Relaxed structures: P31c Si3N4(10-10) on P-3m1 MgO2H2(0001)

2 cells of Si3N4(10-10) on 10 of MgO2H2(0001), with [0001] along [1-100]; the film is strained by +0.7% and −3.7% in the plane and +0.9% along its normal. The learned potential PET-MAD placed the film on the substrate, for up to three pairs of terminations. DFT then relaxed up to 6 Å on each side of the interface, with the rest of the substrate held and the rest of the film rigid, and the same atoms of each slab alone.

The strained slab of P31c Si3N4(10-10) alone (96 N and 72 Si atoms), relaxed in r2SCAN+rVV10:
168
Lattice="0 5.4035 0 -15.5987 0 0 0 0 33.6" pbc="T T F"
Si -11.383 1.6 7.233
Si -3.584 1.6 7.233
N -11.051 3.218 7.402
N -3.251 3.218 7.403
N -8.248 3.698 7.554
N -0.449 3.698 7.554
N -10.437 0.389 7.744
N -2.638 0.389 7.744
N -12.98 1.742 7.766
N -5.181 1.742 7.766
Si -9.733 4.181 7.919
Si -1.933 4.181 7.919
N -13.57 4.504 8.106
N -5.771 4.504 8.106
Si -12.51 3.304 8.392
Si -4.71 3.304 8.393
Si -13.452 0.569 8.921
Si -5.653 0.569 8.921
Si -15.149 4.185 8.853
Si -7.35 4.185 8.853
N -15.019 0.426 9.58
N -7.22 0.426 9.579
Si -10.544 0.529 9.553
Si -2.745 0.529 9.553
N -9.781 4.45 9.717
N -1.981 4.45 9.717
N -12.162 0.562 10.092
N -4.363 0.563 10.092
N -9.659 1.823 10.113
N -1.859 1.823 10.113
N -12.124 3.213 10.079
N -4.324 3.212 10.079
N -14.889 3.067 10.204
N -7.09 3.067 10.204
Si -7.992 1.611 10.536
Si -0.193 1.611 10.536
Si -10.495 3.223 10.633
Si -2.696 3.223 10.633
Si -13.462 3.231 11.153
Si -5.663 3.231 11.153
Si -12.441 0.548 11.778
Si -4.641 0.548 11.778
N -13.372 1.89 12.214
N -5.572 1.89 12.214
N -13.359 4.574 12.203
N -5.559 4.574 12.203
N -8.203 1.333 12.257
N -0.403 1.333 12.257
N -10.385 3.156 12.349
N -2.585 3.156 12.349
N -10.96 0.432 12.665
N -3.161 0.432 12.665
Si -9.774 1.642 12.944
Si -1.975 1.642 12.944
Si -14.663 1.638 13.315
Si -6.863 1.638 13.315
Si -10.771 4.344 13.52
Si -2.971 4.344 13.52
Si -13.673 4.339 13.88
Si -5.874 4.339 13.88
N -14.859 3.131 14.166
N -7.06 3.131 14.166
N -14.31 0.425 14.479
N -6.511 0.425 14.479
N -9.432 1.885 14.635
N -1.633 1.885 14.635
N -12.114 4.006 14.55
N -4.315 4.006 14.55
N -9.482 4.585 14.663
N -1.683 4.585 14.663
Si -8.516 3.257 15.089
Si -0.716 3.257 15.089
Si -9.549 0.554 15.683
Si -1.749 0.554 15.683
Si -14.392 0.555 16.201
Si -6.593 0.555 16.201
Si -11.901 4.333 16.23
Si -4.102 4.333 16.23
N -11.074 0.425 16.487
N -3.274 0.425 16.487
N -8.218 0.554 16.799
N -0.419 0.554 16.799
N -13.54 1.879 16.832
N -5.741 1.879 16.832
N -8.213 3.258 16.799
N -0.413 3.258 16.799
N -13.54 4.58 16.761
N -5.741 4.58 16.761
N -11.072 3.122 17.12
N -3.273 3.122 17.12
Si -11.906 1.632 17.38
Si -4.106 1.632 17.38
Si -14.389 3.257 17.401
Si -6.59 3.257 17.401
Si -9.543 3.253 17.914
Si -1.744 3.253 17.914
Si -8.515 0.554 18.509
Si -0.716 0.554 18.509
N -9.48 1.883 18.938
N -1.681 1.883 18.938
N -9.433 4.586 18.959
N -1.634 4.586 18.959
N -12.11 1.302 19.062
N -4.31 1.302 19.062
N -14.318 3.133 19.125
N -6.518 3.133 19.125
N -14.86 0.432 19.436
N -7.061 0.432 19.436
Si -13.674 1.642 19.715
Si -5.875 1.642 19.715
Si -10.763 1.638 20.086
Si -2.963 1.638 20.086
Si -14.67 4.344 20.29
Si -6.871 4.344 20.29
Si -9.773 4.339 20.651
Si -1.974 4.339 20.651
N -10.96 3.131 20.936
N -3.16 3.131 20.936
N -10.411 0.425 21.25
N -2.611 0.425 21.25
N -8.214 4.006 21.32
N -0.415 4.006 21.32
N -13.366 1.87 21.394
N -5.567 1.87 21.394
N -13.377 4.586 21.381
N -5.578 4.586 21.381
Si -12.443 3.245 21.818
Si -4.644 3.245 21.818
Si -13.468 0.524 22.437
Si -5.669 0.524 22.437
Si -10.509 0.506 22.961
Si -2.709 0.506 22.961
Si -8.003 4.301 23.048
Si -0.203 4.301 23.048
N -14.908 0.363 23.364
N -7.109 0.363 23.364
N -12.136 0.503 23.513
N -4.336 0.503 23.513
N -12.169 3.255 23.503
N -4.37 3.255 23.503
N -9.667 4.514 23.483
N -1.868 4.514 23.483
N -9.788 1.736 23.859
N -1.988 1.736 23.859
N -15.029 3.123 24.008
N -7.23 3.123 24.008
Si -10.55 3.21 24.031
Si -2.751 3.21 24.031
Si -15.159 1.47 24.725
Si -7.36 1.47 24.725
Si -13.463 3.256 24.668
Si -5.664 3.256 24.668
Si -12.527 0.584 25.196
Si -4.727 0.584 25.196
N -13.583 1.786 25.477
N -5.784 1.786 25.477
Si -9.747 1.456 25.665
Si -1.948 1.456 25.665
N -10.459 3.074 25.832
N -2.659 3.074 25.832
N -13.002 4.426 25.833
N -5.202 4.426 25.833
N -8.263 0.974 26.013
N -0.464 0.974 26.013
N -11.071 0.505 26.186
N -3.272 0.505 26.186
Si -11.405 4.284 26.369
Si -3.606 4.284 26.369

The interface (80 H, 40 Mg, 96 N, 80 O and 72 Si atoms), relaxed in r2SCAN+rVV10:
368
Lattice="0 5.4035 0 -15.5987 0 0 0 0 53.76" pbc="T T F"
H -14.028 0.891 6.78
H -10.908 0.891 6.78
H -7.788 0.891 6.78
H -4.668 0.891 6.78
H -1.549 0.891 6.78
H -15.588 3.593 6.78
H -12.468 3.593 6.78
H -9.348 3.593 6.78
H -6.228 3.593 6.78
H -3.109 3.593 6.78
O -14.034 0.896 7.735
O -10.914 0.896 7.735
O -7.794 0.896 7.735
O -4.675 0.896 7.735
O -1.555 0.896 7.735
O -15.594 3.598 7.735
O -12.474 3.598 7.735
O -9.354 3.598 7.735
O -6.235 3.598 7.735
O -3.115 3.598 7.735
Mg -14.034 2.698 8.759
Mg -10.915 2.698 8.759
Mg -7.795 2.698 8.759
Mg -4.675 2.698 8.759
Mg -1.555 2.698 8.759
Mg -15.594 5.399 8.759
Mg -12.474 5.399 8.759
Mg -9.355 5.399 8.759
Mg -6.235 5.399 8.759
Mg -3.115 5.399 8.759
O -15.592 1.796 9.805
O -12.472 1.796 9.805
O -9.353 1.796 9.805
O -6.233 1.796 9.805
O -3.113 1.796 9.805
O -14.032 4.498 9.805
O -10.912 4.498 9.805
O -7.793 4.498 9.805
O -4.673 4.498 9.805
O -1.553 4.498 9.805
H -15.597 1.798 10.764
H -12.477 1.798 10.764
H -9.357 1.798 10.764
H -6.237 1.798 10.764
H -3.118 1.798 10.764
H -14.037 4.5 10.764
H -10.917 4.5 10.764
H -7.797 4.5 10.764
H -4.678 4.5 10.764
H -1.558 4.5 10.764
H -14.039 0.901 11.385
H -10.919 0.901 11.385
H -7.799 0.901 11.385
H -4.68 0.901 11.385
H -1.56 0.901 11.385
H -12.479 3.602 11.385
H -9.359 3.602 11.385
H -6.24 3.602 11.385
H -3.12 3.602 11.385
H 0 3.602 11.385
O -14.039 0.901 12.35
O -10.919 0.901 12.35
O -7.799 0.901 12.35
O -4.68 0.901 12.35
O -1.56 0.901 12.35
O -12.479 3.602 12.35
O -9.359 3.602 12.35
O -6.24 3.602 12.35
O -3.12 3.602 12.35
O 0 3.602 12.35
Mg -12.479 0 13.388
Mg -9.359 0 13.388
Mg -6.24 0 13.388
Mg -3.12 0 13.388
Mg 0 0 13.388
Mg -14.039 2.702 13.388
Mg -10.919 2.702 13.388
Mg -7.799 2.702 13.388
Mg -4.68 2.702 13.388
Mg -1.56 2.702 13.388
O -12.479 1.801 14.425
O -9.359 1.801 14.425
O -6.24 1.801 14.425
O -3.12 1.801 14.425
O 0 1.801 14.425
O -14.039 4.503 14.425
O -10.919 4.503 14.425
O -7.799 4.503 14.425
O -4.68 4.503 14.425
O -1.56 4.503 14.425
H -12.479 1.801 15.39
H -9.359 1.801 15.39
H -6.24 1.801 15.39
H -3.12 1.801 15.39
H 0 1.801 15.39
H -14.039 4.503 15.39
H -10.919 4.503 15.39
H -7.799 4.503 15.39
H -4.68 4.503 15.39
H -1.56 4.503 15.39
H -14.039 0.901 15.959
H -10.919 0.901 15.959
H -7.799 0.901 15.959
H -4.68 0.901 15.959
H -1.56 0.901 15.959
H -12.479 3.602 15.959
H -9.359 3.602 15.959
H -6.24 3.602 15.959
H -3.12 3.602 15.959
H 0 3.602 15.959
O -14.039 0.901 16.923
O -10.919 0.901 16.923
O -7.799 0.901 16.923
O -4.68 0.901 16.923
O -1.56 0.901 16.923
O -12.479 3.602 16.923
O -9.359 3.602 16.923
O -6.24 3.602 16.923
O -3.12 3.602 16.923
O 0 3.602 16.923
Mg -12.479 0 17.961
Mg -9.359 0 17.961
Mg -6.24 0 17.961
Mg -3.12 0 17.961
Mg 0 0 17.961
Mg -14.039 2.702 17.961
Mg -10.919 2.702 17.961
Mg -7.799 2.702 17.961
Mg -4.68 2.702 17.961
Mg -1.56 2.702 17.961
O -12.479 1.801 18.999
O -9.359 1.801 18.999
O -6.24 1.801 18.999
O -3.12 1.801 18.999
O 0 1.801 18.999
O -14.039 4.503 18.999
O -10.919 4.503 18.999
O -7.799 4.503 18.999
O -4.68 4.503 18.999
O -1.56 4.503 18.999
H -12.527 1.773 19.959
H -9.31 1.792 19.959
H -6.229 1.834 19.959
H -3.099 1.8 19.96
H -0.04 1.837 19.959
H -1.546 4.444 19.958
H -13.951 4.493 19.956
H -7.862 4.475 19.958
H -4.709 4.505 19.959
H -10.929 4.58 19.957
H -3.165 3.632 20.547
H -15.517 3.668 20.54
H -1.562 0.805 20.559
H -14.108 0.881 20.594
H -7.741 0.856 20.605
H -4.679 0.885 20.589
H -10.919 0.982 20.615
H -12.393 3.566 20.589
H -9.449 3.61 20.597
H -6.277 3.653 20.564
O -1.565 0.874 21.518
O -15.589 3.613 21.497
O -12.468 3.607 21.546
O -6.243 3.613 21.524
O -3.13 3.602 21.507
O -14.046 0.9 21.553
O -10.926 0.917 21.573
O -7.788 0.898 21.564
O -4.68 0.892 21.55
O -9.373 3.621 21.555
Mg -4.681 2.704 22.544
Mg -1.556 2.695 22.479
Mg -12.486 0.003 22.598
Mg -9.362 0.009 22.618
Mg -6.238 0.002 22.617
Mg -14.043 2.711 22.561
Mg -10.922 2.711 22.636
Mg -7.804 2.708 22.562
Mg -15.595 5.398 22.601
Mg -3.121 5.391 22.589
O -12.497 1.806 23.638
O -9.354 1.805 23.612
O -6.235 1.821 23.628
O -3.103 1.808 23.588
O -0.015 1.81 23.586
O -14.042 4.493 23.617
O -10.928 4.513 23.647
O -7.793 4.494 23.627
O -4.677 4.486 23.612
O -1.558 4.475 23.581
H -3.009 1.806 24.539
H -0.293 1.988 24.483
H -6.05 2.069 24.533
H -1.501 4.324 24.522
H -12.663 1.901 24.576
H -9.236 1.934 24.553
H -13.993 4.354 24.564
H -7.747 4.38 24.575
H -4.748 4.433 24.565
H -10.998 4.623 24.595
N -8.715 2.706 26.397
N -0.926 2.707 26.393
N -13.723 3.318 26.543
N -5.917 3.308 26.541
N -11.054 4.569 26.983
N -3.257 4.566 26.989
Si -15.018 2.512 27.07
Si -7.214 2.508 27.074
Si -9.673 3.658 27.275
Si -1.878 3.656 27.285
Si -12.469 3.56 27.581
Si -4.67 3.555 27.586
Si -11.425 0.475 28.246
Si -3.629 0.47 28.251
N -12.235 2.014 28.485
N -4.434 2.011 28.492
N -15.033 1.67 28.614
N -7.232 1.671 28.619
N -12.619 4.782 28.807
N -4.825 4.778 28.81
N -9.446 3.341 28.937
N -1.645 3.337 28.942
N -9.943 0.576 29.163
N -2.143 0.572 29.164
Si -8.785 1.826 29.42
Si -0.984 1.821 29.422
Si -13.607 1.802 29.667
Si -5.809 1.8 29.671
Si -9.783 4.529 30.101
Si -1.983 4.527 30.105
Si -12.761 4.523 30.456
Si -4.963 4.521 30.459
N -13.86 3.242 30.665
N -6.061 3.24 30.669
N -13.382 0.643 30.969
N -5.582 0.642 30.97
N -8.442 2.028 31.106
N -0.64 2.026 31.106
N -11.162 4.225 31.068
N -3.364 4.223 31.069
N -8.491 4.738 31.208
N -0.692 4.737 31.21
Si -15.31 3.389 31.584
Si -7.513 3.39 31.585
Si -8.567 0.733 32.197
Si -0.767 0.732 32.197
Si -13.419 0.768 32.706
Si -5.619 0.768 32.706
Si -10.928 4.546 32.736
Si -3.129 4.546 32.736
N -10.101 0.637 32.992
N -2.301 0.637 32.992
N -15.044 0.767 33.304
N -7.245 0.767 33.304
N -12.567 2.092 33.337
N -4.768 2.092 33.337
N -15.039 3.47 33.304
N -7.24 3.47 33.304
N -12.567 4.793 33.267
N -4.767 4.793 33.267
N -10.099 3.334 33.626
N -2.299 3.334 33.626
Si -10.933 1.845 33.886
Si -3.133 1.845 33.886
Si -13.416 3.47 33.906
Si -5.616 3.47 33.906
Si -8.57 3.466 34.42
Si -0.771 3.466 34.42
Si -15.341 0.767 35.014
Si -7.542 0.767 35.014
N -8.507 2.096 35.443
N -0.707 2.096 35.443
N -8.46 4.798 35.465
N -0.66 4.798 35.465
N -11.136 1.515 35.568
N -3.337 1.515 35.568
N -13.344 3.346 35.63
N -5.545 3.346 35.63
N -13.887 0.644 35.941
N -6.087 0.644 35.941
Si -12.701 1.854 36.22
Si -4.901 1.854 36.22
Si -9.79 1.85 36.591
Si -1.99 1.85 36.591
Si -13.697 4.556 36.796
Si -5.898 4.556 36.796
Si -8.8 4.551 37.156
Si -1.001 4.551 37.156
N -9.986 3.344 37.442
N -2.187 3.344 37.442
N -9.437 0.638 37.755
N -1.638 0.638 37.755
N -15.041 4.218 37.826
N -7.241 4.218 37.826
N -12.358 2.097 37.911
N -4.559 2.097 37.911
N -12.409 4.798 37.939
N -4.609 4.798 37.939
Si -11.442 3.469 38.365
Si -3.643 3.469 38.365
Si -12.475 0.766 38.959
Si -4.676 0.766 38.959
Si -9.519 0.768 39.477
Si -1.72 0.768 39.477
Si -14.828 4.546 39.506
Si -7.028 4.546 39.506
N -14 0.637 39.763
N -6.201 0.637 39.763
N -8.667 4.793 40.037
N -0.868 4.793 40.037
N -11.144 0.767 40.075
N -3.345 0.767 40.075
N -8.668 2.092 40.108
N -0.868 2.092 40.108
N -11.139 3.47 40.075
N -3.34 3.47 40.075
N -13.998 3.334 40.396
N -6.199 3.334 40.396
Si -14.832 1.845 40.656
Si -7.033 1.845 40.656
Si -9.516 3.47 40.676
Si -1.717 3.47 40.676
Si -12.47 3.466 41.19
Si -4.67 3.466 41.19
Si -11.411 0.711 41.793
Si -3.612 0.711 41.793
N -12.387 2.06 42.171
N -4.587 2.06 42.171
N -15.062 1.517 42.317
N -7.263 1.517 42.317
N -12.348 4.759 42.272
N -4.549 4.759 42.272
N -9.478 3.355 42.411
N -1.678 3.355 42.411
N -9.96 0.553 42.705
N -2.161 0.553 42.705
Si -8.862 1.831 42.924
Si -1.063 1.831 42.924
Si -13.677 1.846 43.274
Si -5.878 1.846 43.274
Si -9.71 4.521 43.709
Si -1.91 4.521 43.709
Si -12.691 4.544 43.958
Si -4.891 4.544 43.958
N -13.856 3.297 44.198
N -6.056 3.297 44.198
N -13.341 0.661 44.438
N -5.542 0.661 44.438
N -8.718 2.085 44.57
N -0.919 2.085 44.57
N -11.139 4.386 44.752
N -3.339 4.386 44.752
N -8.337 4.732 44.888
N -0.537 4.732 44.888
Si -15.331 3.189 45.12
Si -7.531 3.189 45.12
Si -8.579 0.871 45.804
Si -0.78 0.871 45.804
Si -13.585 0.956 46.1
Si -5.785 0.956 46.1
Si -11.138 5.224 46.306
Si -3.339 5.224 46.306
N -14.955 1.883 46.403
N -7.156 1.883 46.403
N -9.847 0.643 46.824
N -2.048 0.643 46.824
N -12.646 5.402 46.997
N -4.846 5.402 46.997

The strained slab of P31c Si3N4(10-10) alone (96 N and 72 Si atoms), relaxed in r2SCAN+rVV10:
168
Lattice="0 5.4035 0 -15.5987 0 0 0 0 34.56" pbc="T T F"
N -8.731 2.703 6.968
N -0.932 2.703 6.968
N -13.732 3.319 7.131
N -5.933 3.319 7.131
N -11.061 4.565 7.574
N -3.262 4.565 7.573
Si -15.031 2.527 7.665
Si -7.232 2.526 7.666
Si -9.685 3.646 7.865
Si -1.886 3.646 7.865
Si -12.479 3.557 8.17
Si -4.679 3.557 8.17
Si -11.432 0.468 8.84
Si -3.632 0.468 8.84
N -12.241 2.009 9.075
N -4.441 2.009 9.075
N -15.04 1.674 9.206
N -7.241 1.674 9.206
N -12.626 4.775 9.4
N -4.827 4.775 9.4
N -9.451 3.335 9.527
N -1.652 3.335 9.527
N -9.949 0.572 9.756
N -2.15 0.572 9.756
Si -8.79 1.82 10.012
Si -0.991 1.82 10.012
Si -13.614 1.799 10.257
Si -5.814 1.798 10.257
Si -9.787 4.524 10.691
Si -1.988 4.524 10.691
Si -12.766 4.518 11.049
Si -4.966 4.518 11.049
N -13.864 3.237 11.258
N -6.064 3.237 11.258
N -13.385 0.64 11.558
N -5.586 0.64 11.558
N -8.446 2.025 11.696
N -0.647 2.025 11.697
N -11.166 4.219 11.657
N -3.367 4.219 11.657
N -8.495 4.734 11.797
N -0.696 4.734 11.796
Si -15.315 3.386 12.174
Si -7.516 3.386 12.174
Si -8.57 0.729 12.785
Si -0.771 0.729 12.785
Si -13.422 0.765 13.295
Si -5.623 0.765 13.295
Si -10.931 4.543 13.324
Si -3.132 4.543 13.324
N -10.104 0.635 13.581
N -2.305 0.635 13.581
N -15.047 0.764 13.893
N -7.248 0.764 13.893
N -12.571 2.09 13.926
N -4.771 2.09 13.926
N -15.043 3.468 13.893
N -7.243 3.468 13.893
N -12.57 4.79 13.855
N -4.771 4.79 13.855
N -10.102 3.332 14.214
N -2.303 3.332 14.214
Si -10.936 1.842 14.474
Si -3.137 1.842 14.474
Si -13.419 3.467 14.495
Si -5.62 3.467 14.495
Si -8.574 3.463 15.008
Si -0.774 3.463 15.008
Si -15.345 0.765 15.603
Si -7.545 0.765 15.603
N -8.51 2.094 16.032
N -0.711 2.094 16.032
N -8.463 4.796 16.053
N -0.664 4.796 16.053
N -11.14 1.513 16.156
N -3.341 1.513 16.156
N -13.348 3.343 16.219
N -5.548 3.343 16.219
N -13.89 0.642 16.53
N -6.091 0.642 16.53
Si -12.704 1.852 16.809
Si -4.905 1.852 16.809
Si -9.793 1.848 17.18
Si -1.994 1.848 17.18
Si -13.701 4.554 17.384
Si -5.901 4.554 17.384
Si -8.803 4.549 17.745
Si -1.004 4.549 17.745
N -9.99 3.341 18.03
N -2.19 3.341 18.03
N -9.441 0.635 18.344
N -1.642 0.635 18.344
N -15.044 4.216 18.415
N -7.245 4.216 18.415
N -12.362 2.095 18.499
N -4.563 2.095 18.499
N -12.412 4.795 18.527
N -4.613 4.795 18.527
Si -11.446 3.467 18.954
Si -3.646 3.467 18.954
Si -12.479 0.764 19.548
Si -4.679 0.764 19.548
Si -9.523 0.765 20.065
Si -1.723 0.765 20.065
Si -14.831 4.543 20.094
Si -7.032 4.543 20.094
N -14.004 0.635 20.351
N -6.204 0.635 20.351
N -8.671 4.79 20.625
N -0.871 4.79 20.625
N -11.148 0.764 20.663
N -3.349 0.764 20.663
N -8.671 2.09 20.696
N -0.872 2.09 20.696
N -11.143 3.468 20.663
N -3.344 3.468 20.663
N -14.002 3.332 20.985
N -6.203 3.332 20.985
Si -14.836 1.842 21.244
Si -7.037 1.842 21.244
Si -9.52 3.467 21.265
Si -1.72 3.467 21.265
Si -12.473 3.463 21.779
Si -4.674 3.463 21.779
Si -11.414 0.709 22.381
Si -3.615 0.709 22.381
N -12.39 2.058 22.76
N -4.591 2.058 22.76
N -15.066 1.515 22.905
N -7.266 1.515 22.905
N -12.352 4.757 22.86
N -4.552 4.757 22.86
N -9.481 3.353 23
N -1.682 3.353 23
N -9.964 0.55 23.293
N -2.165 0.55 23.293
Si -8.866 1.828 23.512
Si -1.067 1.828 23.512
Si -13.681 1.844 23.862
Si -5.882 1.844 23.862
Si -9.713 4.518 24.298
Si -1.914 4.518 24.298
Si -12.694 4.542 24.546
Si -4.895 4.542 24.546
N -13.859 3.295 24.786
N -6.06 3.295 24.786
N -13.344 0.659 25.026
N -5.545 0.659 25.026
N -8.722 2.082 25.159
N -0.922 2.082 25.159
N -11.142 4.384 25.34
N -3.343 4.384 25.34
N -8.34 4.73 25.477
N -0.541 4.73 25.477
Si -15.334 3.187 25.708
Si -7.535 3.187 25.708
Si -8.583 0.869 26.393
Si -0.784 0.869 26.393
Si -13.588 0.953 26.688
Si -5.789 0.953 26.688
Si -11.142 5.222 26.894
Si -3.342 5.222 26.894
N -14.959 1.881 26.991
N -7.159 1.881 26.991
N -9.851 0.641 27.413
N -2.051 0.641 27.413
N -12.649 5.399 27.585
N -4.85 5.399 27.585
